Relaxed structures from a DFT study of CH2CC adsorbed on Si-terminated TaSi2(10-12)

They can include metastable forms and reference structures, such as a clean host or a free molecule. Learned potentials proposed many of the starting structures, and made any amorphous part.

A slab (C3H2Si60Ta27), relaxed in rev-vdW-DF2 with the first 45 atoms held:
92
Lattice="14.3049 0 0 -4.6427 10.6756 0 0 0 22.5" pbc="T T F"
Si 10.787 1.638 6
Si 6.519 2.264 6.038
Si -0.298 5.197 6
Si 9.74 5.822 6.038
Si 2.923 8.755 6
Si -1.344 9.381 6.038
Si 13.721 0.529 6.488
Si 2.636 4.087 6.488
Si 5.857 7.646 6.488
Ta 8.317 0.564 6.88
Si 4.068 1.101 6.86
Ta 11.538 4.123 6.88
Si 7.289 4.66 6.86
Ta 0.454 7.681 6.88
Si 10.509 8.218 6.86
Ta 0.257 3.004 7.31
Ta 3.478 6.563 7.31
Ta 6.698 10.121 7.31
Ta 1.67 0.107 7.74
Ta 4.891 3.665 7.74
Ta 8.112 7.224 7.74
Si 9.069 3.049 7.759
Si -2.015 6.607 7.759
Si 1.205 10.166 7.759
Si 12.182 1.921 8.132
Si 1.098 5.48 8.132
Si 4.319 9.038 8.132
Si 6.761 2.045 8.581
Si 2.493 2.671 8.62
Si 9.981 5.604 8.581
Si 5.714 6.229 8.62
Si -1.103 9.162 8.581
Si 8.935 9.788 8.62
Si 9.695 0.936 9.069
Si -1.389 4.494 9.069
Si 1.831 8.053 9.069
Si 0.042 1.508 9.442
Si 3.263 5.067 9.442
Si 6.483 8.625 9.442
Ta 4.291 0.971 9.461
Ta 7.512 4.53 9.461
Ta 10.733 8.088 9.461
Ta 10.536 3.411 9.891
Ta -0.548 6.97 9.891
Ta 2.672 10.528 9.891
Ta 11.941 0.509 10.312
Si 5.048 3.444 10.312
Ta 0.874 4.079 10.308
Si 8.254 6.992 10.297
Ta 4.083 7.635 10.307
Si -2.809 10.572 10.323
Si 8.176 2.317 10.691
Si 11.392 5.872 10.681
Si 0.315 9.434 10.7
Si 2.753 2.489 11.2
Si 12.785 3.047 11.2
Si 1.686 6.651 11.17
Si 9.126 9.566 11.246
Si 4.906 10.196 11.173
Si 5.901 6 11.257
Si 5.639 1.332 11.694
Si 8.869 4.882 11.726
Si -2.194 8.454 11.679
Ta 0.373 1.416 12.031
Ta 3.473 4.976 12.041
Ta 6.71 8.507 12.014
Si -0.733 5.566 12.149
Si 10.381 1.932 12.23
Si 2.511 9.05 12.208
Ta 6.554 3.775 12.386
Ta 9.742 7.289 12.356
Ta 3.247 0.282 12.471
Ta 7.885 0.913 12.835
Ta 11.154 4.465 12.818
Si 0.967 4.004 12.933
Si 4.351 7.415 12.946
Ta 0.023 8.063 12.855
Si 11.959 0.233 13.016
Si 4.243 2.733 13.177
Si 7.36 6.207 13.225
Si -3.786 9.552 13.274
Si 8.874 3.305 13.644
Si 1.742 6.333 13.59
Si -2.265 6.881 13.636
Si 4.923 9.801 13.597
Si 0.97 10.465 13.626
Si -1.237 2.966 13.756
C 13.36 1.096 13.94
C 0.328 0.475 14.121
C 1.568 1.225 14.195
H 2.447 0.574 14.494
H 1.63 2.17 14.746

A slab (C3H2Si60Ta27), relaxed in rev-vdW-DF2 with the first 45 atoms held:
92
Lattice="14.3049 0 0 -4.6427 10.6756 0 0 0 22.5" pbc="T T F"
Si 10.787 1.638 6
Si 6.519 2.264 6.038
Si -0.298 5.197 6
Si 9.74 5.822 6.038
Si 2.923 8.755 6
Si -1.344 9.381 6.038
Si 13.721 0.529 6.488
Si 2.636 4.087 6.488
Si 5.857 7.646 6.488
Ta 8.317 0.564 6.88
Si 4.068 1.101 6.86
Ta 11.538 4.123 6.88
Si 7.289 4.66 6.86
Ta 0.454 7.681 6.88
Si 10.509 8.218 6.86
Ta 0.257 3.004 7.31
Ta 3.478 6.563 7.31
Ta 6.698 10.121 7.31
Ta 1.67 0.107 7.74
Ta 4.891 3.665 7.74
Ta 8.112 7.224 7.74
Si 9.069 3.049 7.759
Si -2.015 6.607 7.759
Si 1.205 10.166 7.759
Si 12.182 1.921 8.132
Si 1.098 5.48 8.132
Si 4.319 9.038 8.132
Si 6.761 2.045 8.581
Si 2.493 2.671 8.62
Si 9.981 5.604 8.581
Si 5.714 6.229 8.62
Si -1.103 9.162 8.581
Si 8.935 9.788 8.62
Si 9.695 0.936 9.069
Si -1.389 4.494 9.069
Si 1.831 8.053 9.069
Si 0.042 1.508 9.442
Si 3.263 5.067 9.442
Si 6.483 8.625 9.442
Ta 4.291 0.971 9.461
Ta 7.512 4.53 9.461
Ta 10.733 8.088 9.461
Ta 10.536 3.411 9.891
Ta -0.548 6.97 9.891
Ta 2.672 10.528 9.891
Ta 11.947 0.508 10.319
Si 5.043 3.448 10.313
Ta 0.867 4.074 10.31
Si 8.24 6.99 10.28
Ta 4.076 7.627 10.295
Si -2.808 10.577 10.331
Si 8.179 2.332 10.691
Si 11.407 5.867 10.7
Si 0.332 9.439 10.704
Si 9.172 9.564 11.138
Si 4.914 10.176 11.149
Si 2.723 2.49 11.241
Si 12.801 3.044 11.187
Si 5.912 6.017 11.25
Si 1.677 6.637 11.171
Si -2.147 8.402 11.574
Si 5.662 1.364 11.71
Si 8.862 4.902 11.724
Ta 3.503 4.985 12.024
Ta 6.721 8.508 12.02
Ta 0.357 1.302 12.144
Si 10.374 1.959 12.189
Si 2.529 9.027 12.188
Si -0.7 5.506 12.281
Ta 9.704 7.308 12.318
Ta 3.315 0.255 12.446
Ta 6.54 3.787 12.381
Ta 7.924 0.919 12.826
Ta 11.144 4.456 12.835
Si 4.355 7.431 12.935
Ta 0.046 8.083 12.858
Si 12.182 0.28 13.001
Si 1.11 3.819 12.957
Si 4.191 2.714 13.235
Si 7.34 6.195 13.24
Si 9.453 9.557 13.538
Si 12.751 2.63 13.618
Si 8.876 3.328 13.643
Si 1.679 6.229 13.571
Si -2.398 7.032 13.591
Si 5.017 9.869 13.565
Si 1.079 10.451 13.639
C -3.204 10.616 13.636
C -2.159 9.865 14.086
C -1.881 8.63 14.817
H -0.818 8.603 15.161
H -2.499 8.414 15.708

A slab (C3H2Si60Ta27), relaxed in rev-vdW-DF2 with the first 45 atoms held:
92
Lattice="14.3049 0 0 -4.6427 10.6756 0 0 0 22.5" pbc="T T F"
Si 10.787 1.638 6
Si 6.519 2.264 6.038
Si -0.298 5.197 6
Si 9.74 5.822 6.038
Si 2.923 8.755 6
Si -1.344 9.381 6.038
Si 13.721 0.529 6.488
Si 2.636 4.087 6.488
Si 5.857 7.646 6.488
Ta 8.317 0.564 6.88
Si 4.068 1.101 6.86
Ta 11.538 4.123 6.88
Si 7.289 4.66 6.86
Ta 0.454 7.681 6.88
Si 10.509 8.218 6.86
Ta 0.257 3.004 7.31
Ta 3.478 6.563 7.31
Ta 6.698 10.121 7.31
Ta 1.67 0.107 7.74
Ta 4.891 3.665 7.74
Ta 8.112 7.224 7.74
Si 9.069 3.049 7.759
Si -2.015 6.607 7.759
Si 1.205 10.166 7.759
Si 12.182 1.921 8.132
Si 1.098 5.48 8.132
Si 4.319 9.038 8.132
Si 6.761 2.045 8.581
Si 2.493 2.671 8.62
Si 9.981 5.604 8.581
Si 5.714 6.229 8.62
Si -1.103 9.162 8.581
Si 8.935 9.788 8.62
Si 9.695 0.936 9.069
Si -1.389 4.494 9.069
Si 1.831 8.053 9.069
Si 0.042 1.508 9.442
Si 3.263 5.067 9.442
Si 6.483 8.625 9.442
Ta 4.291 0.971 9.461
Ta 7.512 4.53 9.461
Ta 10.733 8.088 9.461
Ta 10.536 3.411 9.891
Ta -0.548 6.97 9.891
Ta 2.672 10.528 9.891
Ta 11.941 0.509 10.312
Si 5.049 3.444 10.312
Ta 0.874 4.079 10.308
Si 8.254 6.992 10.297
Ta 4.083 7.635 10.307
Si -2.809 10.572 10.323
Si 8.175 2.317 10.691
Si 11.392 5.872 10.681
Si 0.314 9.434 10.701
Si 2.753 2.489 11.2
Si 12.785 3.046 11.2
Si 1.686 6.651 11.17
Si 9.126 9.566 11.246
Si 4.906 10.197 11.174
Si 5.902 6.001 11.257
Si 5.639 1.332 11.694
Si 8.869 4.883 11.726
Si -2.194 8.454 11.679
Ta 0.373 1.416 12.03
Ta 3.474 4.976 12.041
Ta 6.71 8.508 12.014
Si -0.733 5.566 12.15
Si 10.38 1.932 12.23
Si 2.511 9.05 12.209
Ta 6.554 3.776 12.386
Ta 9.741 7.29 12.356
Ta 3.247 0.282 12.472
Ta 7.884 0.914 12.835
Ta 11.154 4.465 12.818
Si 0.969 4.003 12.932
Si 4.351 7.414 12.946
Ta 0.022 8.062 12.857
Si 11.959 0.234 13.015
Si 4.244 2.734 13.178
Si 7.359 6.207 13.225
Si -3.787 9.552 13.275
Si 8.873 3.306 13.644
Si 1.743 6.332 13.59
Si -2.266 6.88 13.635
Si 4.921 9.8 13.597
Si 0.97 10.465 13.626
Si -1.235 2.967 13.756
C 13.36 1.097 13.94
C 0.327 0.475 14.121
C 1.568 1.224 14.194
H 2.448 0.575 14.495
H 1.627 2.17 14.745

A slab (C3H2Si60Ta27), relaxed in rev-vdW-DF2 with the first 45 atoms held:
92
Lattice="14.3049 0 0 -4.6427 10.6756 0 0 0 22.5" pbc="T T F"
Si 10.787 1.638 6
Si 6.519 2.264 6.038
Si -0.298 5.197 6
Si 9.74 5.822 6.038
Si 2.923 8.755 6
Si -1.344 9.381 6.038
Si 13.721 0.529 6.488
Si 2.636 4.087 6.488
Si 5.857 7.646 6.488
Ta 8.317 0.564 6.88
Si 4.068 1.101 6.86
Ta 11.538 4.123 6.88
Si 7.289 4.66 6.86
Ta 0.454 7.681 6.88
Si 10.509 8.218 6.86
Ta 0.257 3.004 7.31
Ta 3.478 6.563 7.31
Ta 6.698 10.121 7.31
Ta 1.67 0.107 7.74
Ta 4.891 3.665 7.74
Ta 8.112 7.224 7.74
Si 9.069 3.049 7.759
Si -2.015 6.607 7.759
Si 1.205 10.166 7.759
Si 12.182 1.921 8.132
Si 1.098 5.48 8.132
Si 4.319 9.038 8.132
Si 6.761 2.045 8.581
Si 2.493 2.671 8.62
Si 9.981 5.604 8.581
Si 5.714 6.229 8.62
Si -1.103 9.162 8.581
Si 8.935 9.788 8.62
Si 9.695 0.936 9.069
Si -1.389 4.494 9.069
Si 1.831 8.053 9.069
Si 0.042 1.508 9.442
Si 3.263 5.067 9.442
Si 6.483 8.625 9.442
Ta 4.291 0.971 9.461
Ta 7.512 4.53 9.461
Ta 10.733 8.088 9.461
Ta 10.536 3.411 9.891
Ta -0.548 6.97 9.891
Ta 2.672 10.528 9.891
Ta 11.945 0.511 10.294
Si 5.07 3.453 10.343
Ta 0.862 4.069 10.318
Si 8.278 7.002 10.313
Si -2.828 10.552 10.306
Ta 4.085 7.612 10.376
Si 8.188 2.311 10.691
Si 11.407 5.881 10.697
Si 0.326 9.446 10.701
Si 2.728 2.437 11.149
Si 12.778 3.077 11.163
Si 5.974 6.045 11.168
Si 1.69 6.647 11.167
Si 9.146 9.575 11.25
Si 4.892 10.207 11.195
Si 5.643 1.364 11.726
Si 8.894 4.89 11.687
Si -2.217 8.464 11.713
Ta 0.264 1.393 12.028
Ta 3.496 4.924 11.998
Ta 6.732 8.553 12.005
Si 10.389 1.939 12.2
Si -0.689 5.498 12.19
Si 2.521 9.043 12.273
Ta 3.31 0.201 12.373
Ta 9.786 7.349 12.386
Ta 6.495 3.889 12.479
Ta 11.13 4.476 12.846
Ta 0.048 8.026 12.826
Si 12.183 0.319 12.925
Ta 7.902 0.945 12.857
Si 1.155 3.777 12.987
Si 7.488 6.281 13.13
Si 4.451 7.533 13.082
Si -3.725 9.77 13.237
Si 3.303 2.512 13.517
Si 12.854 2.738 13.569
Si 8.873 3.327 13.632
Si 1.614 6.145 13.556
Si -2.209 6.864 13.622
Si 5.032 9.909 13.614
Si 0.992 10.441 13.635
C 4.618 3.767 13.73
C 5.128 4.992 13.907
C 4.819 6.28 14.572
H 5.668 6.697 15.142
H 3.924 6.205 15.213

A slab (C3H2Si60Ta27), relaxed in rev-vdW-DF2 with the first 45 atoms held:
92
Lattice="14.3049 0 0 -4.6427 10.6756 0 0 0 22.5" pbc="T T F"
Si 10.787 1.638 6
Si 6.519 2.264 6.038
Si -0.298 5.197 6
Si 9.74 5.822 6.038
Si 2.923 8.755 6
Si -1.344 9.381 6.038
Si 13.721 0.529 6.488
Si 2.636 4.087 6.488
Si 5.857 7.646 6.488
Ta 8.317 0.564 6.88
Si 4.068 1.101 6.86
Ta 11.538 4.123 6.88
Si 7.289 4.66 6.86
Ta 0.454 7.681 6.88
Si 10.509 8.218 6.86
Ta 0.257 3.004 7.31
Ta 3.478 6.563 7.31
Ta 6.698 10.121 7.31
Ta 1.67 0.107 7.74
Ta 4.891 3.665 7.74
Ta 8.112 7.224 7.74
Si 9.069 3.049 7.759
Si -2.015 6.607 7.759
Si 1.205 10.166 7.759
Si 12.182 1.921 8.132
Si 1.098 5.48 8.132
Si 4.319 9.038 8.132
Si 6.761 2.045 8.581
Si 2.493 2.671 8.62
Si 9.981 5.604 8.581
Si 5.714 6.229 8.62
Si -1.103 9.162 8.581
Si 8.935 9.788 8.62
Si 9.695 0.936 9.069
Si -1.389 4.494 9.069
Si 1.831 8.053 9.069
Si 0.042 1.508 9.442
Si 3.263 5.067 9.442
Si 6.483 8.625 9.442
Ta 4.291 0.971 9.461
Ta 7.512 4.53 9.461
Ta 10.733 8.088 9.461
Ta 10.536 3.411 9.891
Ta -0.548 6.97 9.891
Ta 2.672 10.528 9.891
Ta 11.951 0.509 10.294
Si 5.058 3.44 10.323
Ta 0.863 4.072 10.296
Si 8.264 6.999 10.316
Ta 4.088 7.631 10.3
Si -2.821 10.553 10.327
Si 8.18 2.325 10.7
Si 11.397 5.88 10.688
Si 0.338 9.42 10.674
Si 2.705 2.463 11.191
Si 12.783 3.065 11.158
Si 1.689 6.643 11.169
Si 4.919 10.203 11.174
Si 5.925 6.01 11.255
Si 9.157 9.589 11.27
Si 5.666 1.332 11.722
Si 8.865 4.907 11.712
Si -2.213 8.462 11.695
Ta 3.488 4.977 12.02
Ta 6.728 8.52 12.03
Ta 0.31 1.392 12.073
Si 10.41 1.921 12.204
Si -0.689 5.487 12.199
Si 2.552 9.035 12.195
Ta 3.337 0.235 12.409
Ta 6.549 3.783 12.409
Ta 9.769 7.322 12.404
Ta 7.916 0.915 12.849
Ta 11.138 4.469 12.828
Ta 0.049 8.044 12.832
Si 12.201 0.272 12.929
Si 1.083 3.883 12.931
Si 4.35 7.376 12.945
Si 4.145 2.708 13.154
Si 7.352 6.21 13.249
Si -3.833 9.619 13.387
Si 12.808 2.678 13.579
Si 8.885 3.308 13.621
Si 1.687 6.229 13.583
Si -2.198 6.854 13.629
Si 4.898 9.754 13.573
Si 1.043 10.382 13.624
C 1.533 0.585 13.74
C 2.631 1.112 14.41
C 2.967 1.664 15.594
H 3.993 1.948 15.834
H 2.215 1.802 16.379
